Relaxed structures: Fd-3m YNi2(111) on P63/mmc MoS2(0001)

3 cells of YNi2(111) on 7 of MoS2(0001), with [1-21] along [5-4-10]; the film is strained by −3.4% and −3.4% in the plane and +2.8% along its normal. The learned potential PET-MAD placed the film on the substrate, for up to three pairs of terminations. DFT then relaxed up to 6 Å on each side of the interface, with the rest of the substrate held and the rest of the film rigid, and the same atoms of each slab alone.

The strained slab of Fd-3m YNi2(111) alone (36 Ni and 18 Y atoms), relaxed in r2SCAN+rVV10:
54
Lattice="-1.5874 8.2483 0 -6.3495 -5.4989 0 0 0 25.6" pbc="T T F"
Y -4.766 -2.769 6.918
Ni -2.65 -0.936 6.908
Y -3.178 1.813 6.918
Ni -5.825 2.73 6.908
Ni -1.063 3.647 6.908
Y -1.591 6.396 6.918
Ni -6.36 -0.924 8.772
Ni -3.996 -0.47 8.765
Ni -1.598 -0.007 8.772
Ni -5.573 1.349 8.771
Ni -0.811 2.265 8.771
Ni -7.171 3.196 8.765
Ni -4.773 3.659 8.772
Ni -2.409 4.112 8.765
Ni -3.985 5.931 8.771
Y -4.784 -2.763 10.202
Y -3.197 1.819 10.202
Y -1.61 6.401 10.202
Ni -5.31 -0.015 10.851
Ni -0.548 0.902 10.851
Ni -3.723 4.568 10.851
Y -2.67 -0.93 11.39
Y -5.845 2.736 11.39
Y -1.083 3.652 11.39
Ni -5.837 -3.68 12.942
Ni -5.047 -1.388 12.941
Ni -6.632 0.442 12.938
Ni -4.25 0.902 12.942
Ni -1.87 1.358 12.938
Ni -3.459 3.195 12.941
Ni -5.045 5.024 12.938
Ni -2.662 5.485 12.942
Ni -1.872 7.777 12.941
Y -2.662 -0.932 14.47
Y -5.837 2.734 14.47
Y -1.075 3.651 14.47
Ni -4.779 -2.765 15.016
Ni -3.192 1.817 15.016
Ni -1.605 6.4 15.016
Y -5.309 -0.015 15.601
Y -0.547 0.901 15.601
Y -3.722 4.567 15.601
Ni -6.099 -2.308 17.118
Ni -3.719 -1.845 17.118
Ni -2.925 0.446 17.12
Ni -6.894 1.821 17.118
Ni -4.512 2.275 17.118
Ni -2.132 2.737 17.118
Ni -6.1 4.112 17.12
Ni -1.338 5.028 17.12
Ni -2.925 6.857 17.118
Y -5.31 -0.018 18.68
Y -0.548 0.899 18.68
Y -3.723 4.565 18.68

The interface (28 Mo, 36 Ni, 56 S and 18 Y atoms), relaxed in r2SCAN+rVV10:
138
Lattice="-1.5874 8.2483 0 -6.3495 -5.4989 0 0 0 50.4" pbc="T T F"
S -6.351 -1.832 7.362
S -3.176 -1.832 7.362
S -4.763 0.918 7.362
S -1.589 0.918 7.362
S -6.351 3.667 7.362
S -3.176 3.667 7.362
S -1.589 6.417 7.362
Mo -6.352 -3.666 8.917
Mo -4.764 -0.916 8.917
Mo -1.59 -0.916 8.917
Mo -6.352 1.833 8.917
Mo -3.177 1.833 8.917
Mo -4.764 4.583 8.917
Mo -1.59 4.583 8.917
S -6.352 -1.831 10.473
S -3.177 -1.831 10.473
S -4.764 0.918 10.473
S -1.589 0.918 10.473
S -6.352 3.668 10.473
S -3.177 3.668 10.473
S -1.589 6.417 10.473
S -6.349 -3.666 13.523
S -4.762 -0.916 13.523
S -1.587 -0.916 13.523
S -6.349 1.833 13.523
S -3.175 1.833 13.523
S -4.762 4.582 13.523
S -1.587 4.582 13.523
Mo -6.349 -1.833 15.079
Mo -3.175 -1.833 15.079
Mo -4.762 0.916 15.079
Mo -1.587 0.916 15.079
Mo -6.349 3.666 15.079
Mo -3.175 3.666 15.079
Mo -1.587 6.415 15.079
S -6.349 -3.666 16.634
S -4.762 -0.916 16.634
S -1.587 -0.916 16.634
S -6.349 1.833 16.634
S -3.175 1.833 16.634
S -4.762 4.582 16.634
S -1.587 4.582 16.634
S -6.349 -1.833 19.724
S -3.175 -1.833 19.724
S -4.762 0.916 19.724
S -1.587 0.916 19.724
S -6.349 3.666 19.724
S -3.175 3.666 19.724
S -1.587 6.415 19.724
Mo -6.349 -3.666 21.28
Mo -4.762 -0.916 21.28
Mo -1.587 -0.916 21.28
Mo -6.349 1.833 21.28
Mo -3.175 1.833 21.28
Mo -4.762 4.582 21.28
Mo -1.587 4.582 21.28
S -6.349 -1.833 22.835
S -3.175 -1.833 22.835
S -4.762 0.916 22.835
S -1.587 0.916 22.835
S -6.349 3.666 22.835
S -3.175 3.666 22.835
S -1.587 6.415 22.835
S -6.326 -3.636 25.828
S -4.776 -0.941 25.838
S -1.565 -0.919 25.837
S -6.388 1.833 25.827
S -3.185 1.85 25.838
S -4.742 4.542 25.824
S -1.587 4.577 25.901
Mo -3.155 -1.885 27.362
Mo -6.362 -1.845 27.432
Mo -4.81 0.916 27.36
Mo -1.557 0.954 27.362
Mo -6.345 3.666 27.39
Mo -3.175 3.677 27.428
Mo -1.577 6.406 27.422
S -4.704 -0.903 28.92
S -1.631 -0.886 28.918
S -3.187 1.768 28.915
S -6.344 -3.713 28.992
S -6.318 1.851 28.981
S -4.796 4.595 28.991
S -1.588 4.569 29.374
Y -5.89 -1.966 31.131
Y -3.546 3.313 31.127
Y -1.694 6.924 31.132
Ni -2.911 -1.396 32.944
Ni -2.117 0.903 32.948
Ni -6.099 -4.167 32.955
Ni -6.845 -0.048 33.004
Ni -4.506 0.44 32.95
Ni -6.05 2.286 32.955
Ni -1.385 3.17 33.007
Ni -5.316 4.597 32.957
Ni -2.9 5.086 33.002
Y -5.277 -1.854 34.373
Y -3.725 2.721 34.368
Y -2.126 7.34 34.372
Ni -3.176 -0.018 34.992
Ni -6.35 3.651 35.016
Ni -1.588 4.564 35.054
Y -5.812 0.897 35.6
Y -1.069 1.811 35.602
Y -4.232 5.492 35.601
Ni -5.028 -3.225 37.127
Ni -6.619 -1.39 37.13
Ni -4.237 -0.936 37.131
Ni -1.857 -0.474 37.13
Ni -3.441 1.357 37.127
Ni -7.412 2.73 37.131
Ni -5.031 3.192 37.13
Ni -2.65 3.647 37.131
Ni -1.853 5.939 37.127
Y -5.823 0.897 38.684
Y -1.061 1.814 38.684
Y -4.236 5.48 38.684
Ni -5.294 -1.851 39.189
Ni -3.707 2.731 39.189
Ni -2.12 7.314 39.189
Y -3.178 -0.019 39.841
Y -6.353 3.647 39.841
Y -1.591 4.564 39.841
Ni -6.343 -2.758 41.278
Ni -3.986 -2.305 41.279
Ni -5.556 -0.49 41.278
Ni -0.794 0.427 41.278
Ni -7.161 1.361 41.279
Ni -4.756 1.824 41.278
Ni -2.399 2.277 41.279
Ni -3.969 4.092 41.278
Ni -3.168 6.407 41.278
Y -3.174 -0.019 43.105
Ni -5.819 0.9 43.146
Ni -1.057 1.817 43.146
Y -6.349 3.647 43.105
Y -1.587 4.563 43.105
Ni -4.232 5.483 43.146

The strained slab of Fd-3m YNi2(111) alone (36 Ni and 18 Y atoms), relaxed in r2SCAN+rVV10:
54
Lattice="-1.5874 8.2483 0 -6.3495 -5.4989 0 0 0 25.6" pbc="T T F"
Y -5.306 -1.843 6.903
Y -3.719 2.739 6.903
Y -2.132 7.322 6.903
Ni -6.095 -4.136 8.465
Ni -2.916 -1.396 8.473
Ni -6.879 -0.006 8.473
Ni -4.508 0.447 8.465
Ni -2.117 0.91 8.473
Ni -6.091 2.27 8.473
Ni -1.329 3.186 8.473
Ni -5.292 4.576 8.473
Ni -2.92 5.029 8.465
Y -5.301 -1.844 9.984
Y -3.713 2.738 9.984
Y -2.126 7.321 9.984
Ni -3.178 -0.014 10.546
Ni -6.353 3.652 10.546
Ni -1.591 4.569 10.546
Y -5.823 0.903 11.129
Y -1.06 1.82 11.129
Y -4.235 5.486 11.129
Ni -5.03 -3.22 12.656
Ni -6.621 -1.385 12.659
Ni -4.239 -0.931 12.66
Ni -1.859 -0.469 12.659
Ni -3.443 1.362 12.656
Ni -7.414 2.735 12.66
Ni -5.034 3.197 12.659
Ni -2.652 3.652 12.66
Ni -1.856 5.944 12.656
Y -5.826 0.902 14.213
Y -1.063 1.819 14.213
Y -4.238 5.485 14.213
Ni -5.297 -1.846 14.718
Ni -3.709 2.736 14.718
Ni -2.122 7.319 14.718
Y -3.18 -0.014 15.37
Y -6.355 3.652 15.37
Y -1.593 4.569 15.37
Ni -6.345 -2.753 16.806
Ni -3.988 -2.3 16.808
Ni -5.559 -0.485 16.807
Ni -0.796 0.431 16.807
Ni -7.163 1.366 16.808
Ni -4.758 1.829 16.806
Ni -2.401 2.282 16.808
Ni -3.971 4.097 16.807
Ni -3.171 6.412 16.806
Y -3.177 -0.014 18.634
Y -6.351 3.652 18.634
Y -1.589 4.568 18.634
Ni -5.822 0.905 18.675
Ni -1.059 1.822 18.675
Ni -4.234 5.488 18.675

The interface (28 Mo, 36 Ni, 56 S and 18 Y atoms), relaxed in r2SCAN+rVV10:
138
Lattice="-1.5874 8.2483 0 -6.3495 -5.4989 0 0 0 50.4" pbc="T T F"
S -6.351 -1.832 7.461
S -3.176 -1.832 7.461
S -4.763 0.918 7.461
S -1.589 0.918 7.461
S -6.351 3.667 7.461
S -3.176 3.667 7.461
S -1.589 6.417 7.461
Mo -6.352 -3.666 9.017
Mo -4.764 -0.916 9.017
Mo -1.59 -0.916 9.017
Mo -6.352 1.833 9.017
Mo -3.177 1.833 9.017
Mo -4.764 4.583 9.017
Mo -1.59 4.583 9.017
S -6.352 -1.831 10.572
S -3.177 -1.831 10.572
S -4.764 0.918 10.572
S -1.589 0.918 10.572
S -6.352 3.668 10.572
S -3.177 3.668 10.572
S -1.589 6.417 10.572
S -6.349 -3.666 13.622
S -4.762 -0.916 13.622
S -1.587 -0.916 13.622
S -6.349 1.833 13.622
S -3.175 1.833 13.622
S -4.762 4.582 13.622
S -1.587 4.582 13.622
Mo -6.349 -1.833 15.178
Mo -3.175 -1.833 15.178
Mo -4.762 0.916 15.178
Mo -1.587 0.916 15.178
Mo -6.349 3.666 15.178
Mo -3.175 3.666 15.178
Mo -1.587 6.415 15.178
S -6.349 -3.666 16.734
S -4.762 -0.916 16.734
S -1.587 -0.916 16.734
S -6.349 1.833 16.734
S -3.175 1.833 16.734
S -4.762 4.582 16.734
S -1.587 4.582 16.734
S -6.349 -1.833 19.823
S -3.175 -1.833 19.823
S -4.762 0.916 19.823
S -1.587 0.916 19.823
S -6.349 3.666 19.823
S -3.175 3.666 19.823
S -1.587 6.415 19.823
Mo -6.349 -3.666 21.379
Mo -4.762 -0.916 21.379
Mo -1.587 -0.916 21.379
Mo -6.349 1.833 21.379
Mo -3.175 1.833 21.379
Mo -4.762 4.582 21.379
Mo -1.587 4.582 21.379
S -6.349 -1.833 22.935
S -3.175 -1.833 22.935
S -4.762 0.916 22.935
S -1.587 0.916 22.935
S -6.349 3.666 22.935
S -3.175 3.666 22.935
S -1.587 6.415 22.935
S -1.587 4.575 25.926
S -6.361 -3.648 25.971
S -4.755 -0.93 25.99
S -1.585 -0.911 25.986
S -6.363 1.802 25.971
S -3.183 1.826 25.989
S -4.731 4.579 25.962
Mo -6.396 -1.789 27.531
Mo -3.15 -1.84 27.533
Mo -4.767 0.895 27.535
Mo -1.6 0.927 27.535
Mo -6.338 3.665 27.484
Mo -3.114 3.677 27.531
Mo -1.612 6.346 27.53
S -6.293 -3.632 29.055
S -6.414 1.854 29.055
S -4.75 4.511 29.063
S -4.758 -0.943 29.161
S -1.567 -0.908 29.156
S -3.193 1.837 29.164
S -1.588 4.574 29.224
Y -2.86 -2.168 31.24
Y -5.217 0.817 31.236
Y -1.448 1.38 31.244
Ni -5.242 -1.793 32.721
Ni -3.684 2.683 32.724
Ni -2.177 7.353 32.716
Y -1.591 4.592 32.81
Y -6.353 3.664 32.969
Y -3.173 0.002 33.483
Ni -6.37 -2.766 34.62
Ni -7.125 1.368 34.626
Ni -3.97 4.146 34.623
Ni -3.97 -2.327 34.747
Ni -5.595 -0.443 34.712
Ni -0.765 0.48 34.743
Ni -4.798 1.852 34.744
Ni -2.355 2.313 34.725
Ni -3.172 6.376 34.71
Y -1.589 4.582 36.083
Y -6.354 3.665 36.165
Y -3.178 -0.001 36.399
Ni -5.827 0.915 36.835
Ni -1.063 1.834 36.841
Ni -4.236 5.499 36.841
Y -5.337 -1.855 37.339
Y -3.699 2.798 37.339
Y -2.08 7.301 37.336
Ni -6.096 -4.122 38.914
Ni -2.913 -1.382 38.915
Ni -6.879 0.003 38.915
Ni -4.509 0.461 38.914
Ni -2.117 0.92 38.915
Ni -6.088 2.284 38.915
Ni -1.326 3.2 38.915
Ni -5.292 4.586 38.915
Ni -2.922 5.043 38.914
Y -5.296 -1.835 40.474
Y -3.708 2.747 40.474
Y -2.121 7.33 40.474
Ni -3.179 -0.001 40.954
Ni -6.354 3.665 40.954
Ni -1.592 4.581 40.954
Y -5.825 0.915 41.818
Y -1.063 1.832 41.818
Y -4.238 5.498 41.818
Ni -5.033 -3.207 42.969
Ni -6.617 -1.378 42.969
Ni -4.241 -0.92 42.968
Ni -1.855 -0.462 42.969
Ni -3.446 1.376 42.969
Ni -7.415 2.746 42.968
Ni -5.03 3.204 42.969
Ni -2.653 3.662 42.968
Ni -1.858 5.958 42.969

The strained slab of Fd-3m YNi2(111) alone (36 Ni and 18 Y atoms), relaxed in r2SCAN+rVV10:
54
Lattice="-1.5874 8.2483 0 -6.3495 -5.4989 0 0 0 25.6" pbc="T T F"
Y -5.814 0.901 7.134
Y -1.052 1.821 7.132
Y -4.227 5.488 7.132
Ni -5.285 -1.845 8.063
Ni -3.698 2.737 8.063
Ni -2.111 7.319 8.063
Y -3.166 -0.012 8.61
Y -6.342 3.652 8.608
Y -1.582 4.569 8.61
Ni -6.369 -2.77 10.091
Ni -3.958 -2.305 10.101
Ni -5.565 -0.448 10.092
Ni -0.803 0.469 10.092
Ni -7.133 1.361 10.101
Ni -4.782 1.812 10.092
Ni -2.371 2.277 10.102
Ni -3.978 4.135 10.092
Ni -3.195 6.395 10.093
Y -3.188 -0.005 11.671
Y -6.363 3.661 11.669
Y -1.6 4.577 11.671
Ni -5.832 0.91 12.236
Ni -1.07 1.827 12.236
Ni -4.245 5.493 12.236
Y -5.3 -1.84 12.76
Y -3.713 2.743 12.76
Y -2.126 7.325 12.76
Ni -6.102 -4.127 14.325
Ni -2.919 -1.387 14.325
Ni -6.885 -0.002 14.326
Ni -4.515 0.455 14.325
Ni -2.123 0.914 14.326
Ni -6.094 2.278 14.325
Ni -1.332 3.195 14.325
Ni -5.297 4.58 14.326
Ni -2.927 5.038 14.325
Y -5.302 -1.841 15.885
Y -3.714 2.742 15.885
Y -2.127 7.324 15.885
Ni -3.185 -0.007 16.365
Ni -6.36 3.659 16.365
Ni -1.598 4.576 16.365
Y -5.831 0.91 17.228
Y -1.069 1.826 17.228
Y -4.244 5.492 17.228
Ni -5.039 -3.212 18.379
Ni -6.623 -1.384 18.379
Ni -4.247 -0.926 18.378
Ni -1.861 -0.467 18.379
Ni -3.451 1.37 18.379
Ni -7.421 2.74 18.378
Ni -5.036 3.199 18.379
Ni -2.659 3.657 18.378
Ni -1.864 5.953 18.379
